Relaxed surfaces of Hf5Sn3H8 (P4/mmm)

Miller indices refer to the conventional cell with roughly a = 3.2 Å, c = 20.1 Å. A slab's termination, or an adsorbate's site, needn't be the most stable one. Unless it was free, the lattice is the bulk crystal's, which may come from another functional.

A (001) slab (8 H, 5 Hf and 3 Sn atoms), relaxed in r2SCAN with the first 10 atoms held:
16
Lattice="3.1632 0 0 0 3.1632 0 0 0 32.6661" pbc="T T F"
Hf 0 0 12.693
H 1.582 0 14.004
H 0 1.582 14.004
Hf 1.582 1.582 15.298
H 1.582 0 16.585
H 0 1.582 16.585
Hf 0 0 17.866
H 1.582 0 19.148
H 0 1.582 19.148
Hf 1.582 1.582 20.434
Sn 1.582 1.582 7.696
Sn 1.582 1.582 10.602
H 1.582 0 21.73
H 0 1.582 21.73
Hf 0 0 23.013
Sn 1.582 1.582 25.25

A (103) slab (32 H, 20 Hf and 12 Sn atoms), relaxed in r2SCAN with the first 26 atoms held:
64
Lattice="3.1632 0 0 0 22.8011 0 0 0 26.1811" pbc="T T F"
Hf 0 2.071 10.929
H 1.582 17.686 11.119
Hf 1.582 21.845 11.283
H 0 14.681 11.483
Sn 1.582 7.451 11.652
Hf 0 18.852 11.652
H 0 0.221 11.822
Hf 1.582 15.859 12.022
H 1.582 20.017 12.186
Hf 0 12.831 12.375
H 0 17.028 12.557
Sn 1.582 10.24 12.929
H 1.582 14.023 12.921
Sn 1.582 3.346 13.252
H 1.582 22.364 13.26
H 0 19.359 13.624
Hf 0 0.755 13.806
H 1.582 16.37 13.995
Hf 1.582 20.528 14.159
H 0 13.365 14.359
Sn 1.582 6.135 14.529
Hf 0 17.535 14.529
H 0 21.706 14.698
Hf 1.582 14.542 14.898
H 1.582 18.701 15.062
Hf 0 11.515 15.252
H 1.582 2.114 7.366
Sn 1.582 5.819 7.615
H 0 22.008 7.659
H 1.582 19.084 8.007
Hf 0 3.274 8.111
Hf 1.582 0.313 8.417
H 0 16.166 8.406
Hf 0 20.2 8.749
H 0 1.459 8.924
Sn 1.582 8.704 8.958
Hf 1.582 17.286 9.12
H 1.582 21.322 9.277
Hf 0 14.369 9.52
H 0 18.408 9.64
Sn 1.582 11.825 9.803
H 1.582 15.502 10.02
H 1.582 0.826 10.34
Sn 1.582 4.635 10.409
H 0 20.642 10.69
H 0 15.745 15.492
Sn 1.582 8.951 15.772
H 1.582 12.76 15.841
H 1.582 20.885 16.161
Sn 1.582 1.761 16.378
H 0 17.979 16.541
Hf 0 22.018 16.661
H 1.582 15.065 16.904
Hf 1.582 19.101 17.061
Sn 1.582 4.882 17.223
H 0 12.127 17.257
Hf 0 16.187 17.432
Hf 1.582 13.273 17.764
H 0 20.221 17.775
Hf 0 10.312 18.07
H 1.582 17.303 18.174
H 0 14.379 18.523
Sn 1.582 7.767 18.566
H 1.582 11.472 18.815

A (102) slab (56 H, 35 Hf and 21 Sn atoms), relaxed in r2SCAN with the first 44 atoms held:
112
Lattice="3.1632 0 0 0 42.5372 0 0 0 26.9611" pbc="T T F"
Hf 0 25.253 11.452
H 0 18.608 11.553
H 1.582 39.876 11.553
Sn 1.582 33.657 11.752
Hf 0 41.126 11.839
Sn 1.582 6.057 11.926
H 0 21.107 12.125
H 1.582 42.375 12.125
Hf 0 14.461 12.227
Hf 1.582 22.36 12.412
H 1.582 15.739 12.519
H 0 37.008 12.519
Sn 1.582 9.047 12.61
H 1.582 2.354 12.701
H 0 23.623 12.701
Hf 1.582 38.27 12.808
Hf 0 3.632 12.993
H 1.582 18.255 13.095
H 0 39.524 13.095
Sn 1.582 12.036 13.294
Hf 0 19.504 13.381
Sn 1.582 26.973 13.468
H 1.582 20.754 13.667
H 0 42.023 13.667
Hf 0 35.377 13.769
Hf 1.582 0.739 13.954
H 0 15.386 14.061
H 1.582 36.655 14.061
H 0 2.001 14.243
H 1.582 23.27 14.243
Sn 1.582 29.962 14.152
Hf 1.582 16.648 14.35
Hf 0 24.548 14.535
H 0 17.902 14.637
H 1.582 39.171 14.637
Sn 1.582 32.952 14.836
Hf 0 40.42 14.923
Sn 1.582 5.352 15.009
H 0 20.401 15.209
H 1.582 41.67 15.209
Hf 0 13.756 15.31
Hf 1.582 21.655 15.496
H 1.582 15.034 15.603
H 0 36.302 15.603
H 0 0.78 7.355
H 0 3.259 7.919
Hf 1.582 1.952 7.986
H 1.582 40.498 8.254
Hf 0 41.745 8.761
Sn 1.582 6.705 8.909
H 0 21.775 8.914
H 1.582 0.394 9.095
H 1.582 16.534 9.279
H 0 37.714 9.295
Hf 0 15.213 9.382
Hf 1.582 22.953 9.535
H 0 24.254 9.514
H 1.582 3.033 9.608
Sn 1.582 9.681 9.738
Hf 1.582 38.99 9.717
Hf 0 4.315 9.797
H 1.582 19.018 9.816
Sn 1.582 12.793 10.009
H 0 40.194 9.996
Hf 0 20.203 10.325
H 0 0.111 10.55
Sn 1.582 27.622 10.493
H 1.582 21.375 10.615
Hf 0 36.129 10.78
Hf 1.582 1.431 10.892
H 1.582 37.39 10.943
H 0 16.181 11.036
Hf 1.582 17.42 11.143
H 0 2.758 11.155
H 1.582 23.996 11.185
Sn 1.582 30.608 11.294
Sn 1.582 8.319 15.632
H 0 22.844 15.697
H 1.582 1.555 15.783
Hf 1.582 37.576 15.85
Hf 0 2.931 16.06
H 1.582 17.571 16.196
H 0 38.876 16.206
Sn 1.582 11.34 16.347
Hf 0 18.787 16.429
Sn 1.582 26.24 16.727
H 0 41.275 16.803
H 1.582 19.996 16.88
Hf 0 34.705 16.913
Sn 1.582 29.342 17.008
H 0 14.767 17.133
H 1.582 35.965 17.132
Hf 1.582 42.484 17.182
H 0 1.192 17.262
Hf 1.582 15.987 17.399
H 1.582 22.497 17.403
Hf 0 23.817 17.353
H 1.582 38.536 17.666
H 0 17.24 17.883
Sn 1.582 32.321 17.851
Hf 0 39.7 18.026
Sn 1.582 4.622 18.266
Hf 0 13.176 18.314
Sn 1.582 7.764 18.535
H 1.582 40.893 18.523
H 1.582 14.462 18.802
H 0 35.698 18.816
Hf 1.582 36.994 18.782
Hf 0 2.188 18.899
H 1.582 0.868 19.037
Sn 1.582 10.824 19.355
H 0 38.143 19.428

A (101) slab (56 H, 35 Hf and 21 Sn atoms), relaxed in r2SCAN with the first 40 atoms held:
112
Lattice="3.1632 0 0 0 41.5857 0 0 0 26.039" pbc="T T F"
Hf 1.582 2.2 10.947
H 0 3.49 11.045
H 1.582 24.283 11.045
Hf 0 25.59 11.145
Sn 1.582 6.918 11.307
Sn 1.582 9.975 11.54
Sn 1.582 13.033 11.773
Hf 0 35.946 11.935
H 0 16.46 12.035
H 1.582 37.253 12.035
Hf 1.582 17.751 12.133
H 0 19.034 12.231
H 1.582 39.826 12.231
Hf 0 41.104 12.328
H 1.582 0.797 12.426
H 0 21.59 12.426
Hf 1.582 22.872 12.524
H 1.582 3.37 12.622
H 0 24.163 12.622
Hf 0 4.677 12.722
Sn 1.582 27.59 12.884
Sn 1.582 30.648 13.117
Sn 1.582 33.706 13.35
Hf 0 15.033 13.512
H 1.582 16.34 13.612
H 0 37.133 13.612
Hf 1.582 38.424 13.71
H 1.582 18.913 13.808
H 0 39.706 13.808
Hf 0 20.191 13.905
H 0 0.677 14.003
H 1.582 21.469 14.003
Hf 1.582 1.959 14.101
H 0 3.25 14.199
H 1.582 24.043 14.199
Hf 0 25.35 14.299
Sn 1.582 6.677 14.461
Sn 1.582 9.735 14.694
Sn 1.582 12.792 14.927
Hf 0 35.705 15.089
H 1.582 19.302 7.34
H 0 1.099 7.505
H 1.582 21.813 7.529
H 1.582 24.485 7.693
H 0 3.615 7.757
Hf 0 20.544 7.792
Hf 1.582 2.337 7.977
Sn 1.582 7.101 8.231
Hf 0 25.717 8.198
Sn 1.582 10.189 8.61
Sn 1.582 13.305 8.714
H 0 16.718 8.68
H 1.582 37.556 8.701
H 1.582 40.097 8.829
Hf 1.582 17.983 8.975
Hf 0 36.265 9.009
H 0 19.194 9.137
Hf 0 41.357 9.129
H 0 21.821 9.246
Hf 1.582 23.091 9.217
H 1.582 0.972 9.304
H 1.582 3.597 9.457
Hf 0 4.888 9.489
H 0 24.309 9.49
Sn 1.582 27.837 9.543
Sn 1.582 33.971 10.017
Sn 1.582 30.874 10.212
Hf 0 15.333 10.261
H 1.582 16.608 10.42
Hf 1.582 38.733 10.398
H 0 37.478 10.495
H 1.582 19.101 10.638
H 0 39.987 10.581
H 0 0.846 10.815
Hf 0 20.444 10.773
H 1.582 21.758 10.827
H 0 16.164 15.193
Hf 1.582 17.507 15.247
H 1.582 37.106 15.222
H 0 18.847 15.401
H 1.582 39.586 15.437
H 1.582 0.505 15.575
H 0 21.314 15.644
Hf 0 40.829 15.639
H 0 23.815 15.741
H 1.582 3.154 15.767
Hf 1.582 22.565 15.833
Hf 0 4.421 15.945
Sn 1.582 30.452 16.033
Sn 1.582 27.335 16.225
Sn 1.582 33.52 16.749
H 0 37.031 16.69
Hf 0 14.811 16.753
H 1.582 16.103 16.75
H 1.582 18.732 16.902
Hf 1.582 38.226 16.891
Hf 1.582 1.725 17.062
Hf 0 19.933 17.082
Hf 0 25.029 17.223
H 0 39.484 17.206
H 0 0.469 17.333
H 1.582 21.189 17.394
H 0 2.945 17.471
Sn 1.582 6.412 17.531
H 1.582 23.741 17.533
Sn 1.582 9.518 17.625
Sn 1.582 12.6 18.007
Hf 0 35.699 18.038
Hf 1.582 17.361 18.226
H 0 16.089 18.464
H 1.582 36.97 18.544
H 0 18.596 18.699

A (101) slab (56 H, 35 Hf and 21 Sn atoms), relaxed in r2SCAN with the first 41 atoms held:
112
Lattice="3.1632 0 0 0 41.5857 0 0 0 26.039" pbc="T T F"
Hf 0 41.104 10.948
H 1.582 0.797 11.045
H 0 21.59 11.045
Hf 1.582 22.872 11.143
H 1.582 3.37 11.242
H 0 24.163 11.242
Hf 0 4.677 11.341
Sn 1.582 27.59 11.503
Sn 1.582 30.648 11.736
Sn 1.582 33.706 11.97
Hf 0 15.033 12.131
H 1.582 16.34 12.231
H 0 37.133 12.231
Hf 1.582 38.424 12.329
H 1.582 18.913 12.427
H 0 39.706 12.427
Hf 0 20.191 12.525
H 0 0.677 12.622
H 1.582 21.469 12.622
Hf 1.582 1.959 12.72
H 0 3.25 12.819
H 1.582 24.043 12.819
Hf 0 25.35 12.918
Sn 1.582 6.677 13.08
Sn 1.582 9.735 13.313
Sn 1.582 12.792 13.547
Hf 0 35.705 13.708
H 0 16.22 13.808
H 1.582 37.013 13.808
Hf 1.582 17.511 13.906
H 0 18.793 14.004
H 1.582 39.586 14.004
Hf 0 40.864 14.102
H 1.582 0.556 14.199
H 0 21.349 14.199
Hf 1.582 22.631 14.297
H 1.582 3.13 14.396
H 0 23.922 14.396
Hf 0 4.437 14.495
Sn 1.582 27.35 14.657
Sn 1.582 30.407 14.89
H 0 16.714 7.337
H 0 19.225 7.51
H 1.582 39.972 7.52
H 1.582 0.902 7.72
H 0 21.913 7.694
Hf 1.582 17.956 7.768
H 1.582 3.574 7.902
H 0 24.386 7.947
Hf 0 41.214 7.971
Hf 1.582 23.116 8.164
Hf 0 4.807 8.408
Sn 1.582 27.799 8.429
Sn 1.582 30.875 8.809
Sn 1.582 33.986 8.906
H 0 37.379 8.878
Hf 0 15.39 9.002
H 1.582 16.618 9.127
Hf 0 20.469 9.199
Hf 1.582 38.65 9.15
H 1.582 19.192 9.251
H 0 39.863 9.312
H 0 0.897 9.433
Hf 1.582 2.17 9.418
H 1.582 21.696 9.451
H 0 3.386 9.688
Sn 1.582 6.947 9.737
H 1.582 24.308 9.678
Hf 0 25.592 9.694
Sn 1.582 13.133 10.15
Sn 1.582 9.998 10.401
Hf 0 35.997 10.484
H 1.582 37.282 10.609
H 0 16.464 10.674
Hf 1.582 17.799 10.774
H 0 19.122 10.812
H 1.582 39.753 10.819
Sn 1.582 33.458 15.097
Hf 0 14.772 15.242
H 1.582 16.172 15.394
H 0 36.912 15.406
H 1.582 18.67 15.628
Hf 1.582 38.158 15.611
H 0 39.416 15.576
H 0 0.444 15.792
Hf 0 19.91 15.834
H 1.582 21.176 15.776
H 0 2.923 15.932
Hf 1.582 1.69 16.012
H 1.582 23.825 15.969
Hf 0 25.098 16.145
Sn 1.582 9.547 16.227
Sn 1.582 6.431 16.415
H 0 16.101 16.849
Hf 0 35.488 16.78
Sn 1.582 12.593 16.922
Hf 1.582 17.294 17.063
H 1.582 36.763 17.092
Hf 0 40.604 17.083
Hf 1.582 22.395 17.263
H 1.582 39.349 17.337
Hf 0 4.127 17.418
H 0 18.55 17.394
H 1.582 0.228 17.518
H 0 21.136 17.536
H 1.582 2.837 17.725
H 0 23.621 17.671
Sn 1.582 27.115 17.712
Sn 1.582 30.221 17.831
Hf 0 14.768 18.203
Sn 1.582 33.353 18.172
H 1.582 16.029 18.712

A (101) slab (56 H, 35 Hf and 21 Sn atoms), relaxed in r2SCAN with the first 41 atoms held:
112
Lattice="3.1632 0 0 0 41.5857 0 0 0 26.335" pbc="T T F"
H 0 0.917 11.145
H 1.582 21.71 11.145
Hf 1.582 2.2 11.243
H 0 3.49 11.341
H 1.582 24.283 11.341
Hf 0 25.59 11.441
Sn 1.582 6.918 11.603
Sn 1.582 9.975 11.836
Sn 1.582 13.033 12.069
Hf 0 35.946 12.231
H 0 16.46 12.331
H 1.582 37.253 12.331
Hf 1.582 17.751 12.429
H 0 19.034 12.527
H 1.582 39.826 12.527
Hf 0 41.104 12.625
H 1.582 0.797 12.722
H 0 21.59 12.722
Hf 1.582 22.872 12.82
H 1.582 3.37 12.918
H 0 24.163 12.918
Hf 0 4.677 13.018
Sn 1.582 27.59 13.18
Sn 1.582 30.648 13.413
Sn 1.582 33.706 13.646
Hf 0 15.033 13.808
H 1.582 16.34 13.908
H 0 37.133 13.908
Hf 1.582 38.424 14.006
H 1.582 18.913 14.104
H 0 39.706 14.104
Hf 0 20.191 14.201
H 0 0.677 14.299
H 1.582 21.469 14.299
Hf 1.582 1.959 14.397
H 0 3.25 14.495
H 1.582 24.043 14.495
Hf 0 25.35 14.595
Sn 1.582 6.677 14.757
Sn 1.582 9.735 14.99
Sn 1.582 12.792 15.223
H 1.582 16.861 7.407
H 1.582 19.455 7.612
Hf 0 15.581 7.74
H 0 1.105 7.81
H 1.582 21.913 7.816
H 1.582 24.502 8.012
H 0 3.63 8.051
Hf 0 20.655 8.06
Hf 1.582 2.35 8.269
Sn 1.582 7.121 8.535
Hf 0 25.736 8.501
Sn 1.582 13.285 8.719
Sn 1.582 10.187 8.916
H 1.582 37.564 9.017
Hf 1.582 18.003 9.13
H 0 16.773 9.232
H 1.582 40.116 9.152
Hf 0 36.276 9.324
H 0 19.245 9.362
Hf 0 41.375 9.448
Hf 1.582 23.111 9.535
H 1.582 0.987 9.6
H 0 21.846 9.567
H 1.582 3.598 9.754
Hf 0 4.902 9.781
H 0 24.324 9.79
Sn 1.582 27.845 9.859
Sn 1.582 33.968 10.293
Sn 1.582 30.883 10.5
Hf 0 15.253 10.67
H 1.582 16.652 10.748
Hf 1.582 38.745 10.72
H 0 37.499 10.805
H 1.582 19.1 10.924
H 0 39.995 10.888
Hf 0 20.42 11.055
Hf 0 35.712 15.447
H 0 16.162 15.495
H 1.582 36.991 15.473
Hf 1.582 17.501 15.556
H 0 18.845 15.703
H 1.582 39.627 15.685
H 1.582 0.524 15.871
H 0 21.306 15.943
Hf 0 40.858 15.918
H 0 23.811 16.03
H 1.582 3.162 16.059
Hf 1.582 22.559 16.127
Hf 0 4.428 16.24
Sn 1.582 30.415 16.313
Sn 1.582 27.303 16.523
Sn 1.582 33.481 16.685
Hf 1.582 38.208 16.975
Hf 0 14.806 17.063
H 1.582 16.097 17.053
H 1.582 18.73 17.205
H 0 36.933 17.194
Hf 1.582 1.739 17.357
Hf 0 19.93 17.386
H 0 39.416 17.428
Hf 0 25.011 17.524
H 0 0.475 17.621
H 1.582 21.187 17.695
H 0 2.959 17.771
Sn 1.582 6.418 17.828
H 1.582 23.724 17.833
Sn 1.582 9.523 17.933
Sn 1.582 12.596 18.324
Hf 1.582 17.358 18.529
H 0 16.085 18.772
H 0 18.591 19.001
